Relaxed structures: I4/mmm In(101) on Fd-3m C(111)

4 cells of In(101) on 7 of C(111), with [1-1-1] along [2-31]; the film is strained by +0.7% and +0.0% in the plane and −0.4% along its normal. The learned potential PET-MAD placed the film on the substrate, for up to three pairs of terminations. DFT then relaxed up to 6 Å on each side of the interface, with the rest of the substrate held and the rest of the film rigid, and the same atoms of each slab alone.

The interface (C98H7In20), relaxed in r2SCAN+rVV10:
125
Lattice="-1.2582 6.5379 0 -5.0329 -4.3586 0 0 0 40.32" pbc="T T F"
H -5.031 -1.453 6.837
H -2.515 -1.453 6.837
H -3.773 0.726 6.837
H -1.257 0.726 6.837
H -5.031 2.905 6.837
H -2.515 2.905 6.837
H -1.257 5.085 6.837
C -5.032 -1.453 7.937
C -2.516 -1.453 7.937
C -3.774 0.726 7.937
C -1.258 0.726 7.937
C -5.032 2.905 7.937
C -2.516 2.905 7.937
C -1.258 5.085 7.937
C -5.032 -2.906 8.421
C -3.774 -0.727 8.421
C -1.258 -0.727 8.421
C -5.032 1.452 8.421
C -2.516 1.452 8.421
C -3.774 3.632 8.421
C -1.258 3.632 8.421
C -5.033 -2.906 9.963
C -3.775 -0.727 9.963
C -1.258 -0.727 9.963
C -5.033 1.453 9.963
C -2.516 1.453 9.963
C -3.775 3.632 9.963
C -1.258 3.632 9.963
C -3.774 -2.18 10.475
C -5.033 0 10.475
C -2.516 0 10.475
C -3.774 2.179 10.475
C -1.258 2.179 10.475
C -2.516 4.358 10.475
C -1.258 6.537 10.475
C -3.775 -2.179 12.013
C -5.033 0 12.013
C -2.517 0 12.013
C 0 0 12.013
C -3.775 2.179 12.013
C -1.258 2.179 12.013
C -2.517 4.359 12.013
C -5.033 -1.453 12.527
C -2.517 -1.453 12.527
C -3.775 0.726 12.527
C -1.258 0.726 12.527
C -5.033 2.906 12.527
C -2.517 2.906 12.527
C -1.258 5.085 12.527
C -5.033 -1.453 14.068
C -2.517 -1.453 14.068
C -3.775 0.726 14.068
C -1.258 0.726 14.068
C -5.033 2.906 14.068
C -2.517 2.906 14.068
C -1.258 5.085 14.068
C -5.033 -2.906 14.581
C -3.775 -0.726 14.581
C -1.258 -0.726 14.581
C -5.033 1.453 14.581
C -2.517 1.453 14.581
C -3.775 3.632 14.581
C -1.258 3.632 14.581
C -5.033 -2.906 16.122
C -3.775 -0.726 16.122
C -1.258 -0.726 16.122
C -5.033 1.453 16.122
C -2.517 1.453 16.122
C -3.775 3.632 16.122
C -1.258 3.632 16.122
C -3.775 -2.179 16.636
C -5.033 0 16.636
C -2.517 0 16.636
C 0 0 16.636
C -3.775 2.179 16.636
C -1.258 2.179 16.636
C -2.517 4.359 16.636
C -3.773 -2.183 18.184
C -5.037 -0.002 18.173
C -2.52 -0.005 18.186
C 0 0 18.186
C -3.777 2.176 18.184
C -1.26 2.174 18.184
C -2.516 4.353 18.184
C -5.029 -1.454 18.674
C -2.513 -1.458 18.692
C -3.783 0.725 18.678
C -1.262 0.721 18.688
C -5.031 2.905 18.694
C -2.521 2.901 18.692
C -1.262 5.081 18.68
C -5.029 -1.453 20.236
C -3.789 0.725 20.247
C -2.514 -1.452 20.296
C -1.263 0.722 20.275
C -5.043 2.909 20.293
C -2.52 2.896 20.291
C -1.261 5.07 20.251
C -5.047 -2.896 20.713
C -3.778 -0.722 20.707
C -1.244 -0.729 20.717
C -2.527 1.437 20.713
C -5.047 1.451 20.709
C -3.779 3.628 20.743
C -1.256 3.618 20.706
In -3.109 0.401 22.773
In -0.577 2.638 22.757
In -1.235 5.886 22.794
In -3.75 3.652 23.031
In -4.96 -3.471 25.419
In -5.716 -0.306 25.436
In -2.445 -1.258 25.489
In -3.165 1.822 25.475
In -4.313 -1.856 28.081
In -1.796 0.323 28.081
In -4.942 1.413 28.081
In -2.425 3.592 28.081
In -3.697 -0.031 30.696
In -1.18 2.149 30.696
In -4.326 3.238 30.696
In -1.81 5.418 30.696
In -4.964 -3.646 33.393
In -2.447 -1.466 33.393
In -5.593 -0.377 33.393
In -3.076 1.803 33.393

The slab of Fd-3m C(111) alone (C98H7), relaxed in r2SCAN+rVV10:
105
Lattice="-1.2582 6.5379 0 -5.0329 -4.3586 0 0 0 28" pbc="T T F"
H -5.031 -1.453 7.021
H -2.515 -1.453 7.021
H -3.773 0.726 7.021
H -1.257 0.726 7.021
H -5.031 2.905 7.021
H -2.515 2.905 7.021
H -1.257 5.085 7.021
C -5.032 -1.453 8.121
C -2.516 -1.453 8.121
C -3.774 0.726 8.121
C -1.258 0.726 8.121
C -5.032 2.905 8.121
C -2.516 2.905 8.121
C -1.258 5.085 8.121
C -5.032 -2.906 8.605
C -3.774 -0.727 8.605
C -1.258 -0.727 8.605
C -5.032 1.452 8.605
C -2.516 1.452 8.605
C -3.774 3.632 8.605
C -1.258 3.632 8.605
C -5.033 -2.906 10.147
C -3.775 -0.727 10.147
C -1.258 -0.727 10.147
C -5.033 1.453 10.147
C -2.516 1.453 10.147
C -3.775 3.632 10.147
C -1.258 3.632 10.147
C -3.774 -2.18 10.659
C -5.033 0 10.659
C -2.516 0 10.659
C -3.774 2.179 10.659
C -1.258 2.179 10.659
C -2.516 4.358 10.659
C -1.258 6.537 10.659
C -3.775 -2.179 12.197
C -5.033 0 12.197
C -2.517 0 12.197
C 0 0 12.197
C -3.775 2.179 12.197
C -1.258 2.179 12.197
C -2.517 4.359 12.197
C -5.033 -1.453 12.711
C -2.517 -1.453 12.711
C -3.775 0.726 12.711
C -1.258 0.726 12.711
C -5.033 2.906 12.711
C -2.517 2.906 12.711
C -1.258 5.085 12.711
C -5.033 -1.453 14.252
C -2.517 -1.453 14.252
C -3.775 0.726 14.252
C -1.258 0.726 14.252
C -5.033 2.906 14.252
C -2.517 2.906 14.252
C -1.258 5.085 14.252
C -5.033 -2.906 14.765
C -3.775 -0.726 14.765
C -1.258 -0.726 14.765
C -5.033 1.453 14.765
C -2.517 1.453 14.765
C -3.775 3.632 14.765
C -1.258 3.632 14.765
C -5.033 -2.906 16.306
C -3.775 -0.726 16.306
C -1.258 -0.726 16.306
C -5.033 1.453 16.306
C -2.517 1.453 16.306
C -3.775 3.632 16.306
C -1.258 3.632 16.306
C -3.775 -2.179 16.82
C -5.033 0 16.82
C -2.517 0 16.82
C 0 0 16.82
C -3.775 2.179 16.82
C -1.258 2.179 16.82
C -2.517 4.359 16.82
C -3.776 -2.177 18.377
C -5.034 0.001 18.376
C -2.517 0 18.379
C -0.002 0.001 18.375
C -3.776 2.18 18.376
C -1.26 2.18 18.38
C -2.519 4.358 18.378
C -5.035 -1.451 18.86
C -2.518 -1.453 18.862
C -3.776 0.728 18.86
C -1.258 0.727 18.861
C -5.035 2.907 18.858
C -2.519 2.906 18.862
C -1.259 5.086 18.859
C -2.521 -1.451 20.547
C -3.779 0.726 20.548
C -1.262 0.726 20.547
C -5.04 2.911 20.546
C -2.525 2.904 20.548
C -1.26 5.088 20.546
C -5.04 -1.45 20.551
C -5.041 -2.902 20.815
C -3.78 -0.727 20.815
C -1.263 -0.726 20.812
C -5.035 1.457 20.813
C -2.519 1.451 20.815
C -3.78 3.635 20.813
C -1.267 3.633 20.812

The strained slab of I4/mmm In(101) alone (In20), relaxed in r2SCAN+rVV10:
20
Lattice="-1.2582 6.5379 0 -5.0329 -4.3586 0 0 0 24" pbc="T T F"
In -3.938 0.222 6.686
In -1.429 2.405 6.686
In -4.579 3.49 6.687
In -2.055 5.667 6.686
In -5.207 -3.426 9.358
In -2.684 -1.248 9.357
In -5.826 -0.157 9.356
In -3.316 2.026 9.357
In -4.545 -1.589 11.987
In -2.029 0.59 11.987
In -5.174 1.68 11.987
In -2.658 3.859 11.987
In -3.929 0.236 14.601
In -1.413 2.416 14.601
In -4.558 3.505 14.601
In -2.042 5.685 14.601
In -5.196 -3.379 17.299
In -2.679 -1.199 17.299
In -5.825 -0.11 17.299
In -3.308 2.07 17.299
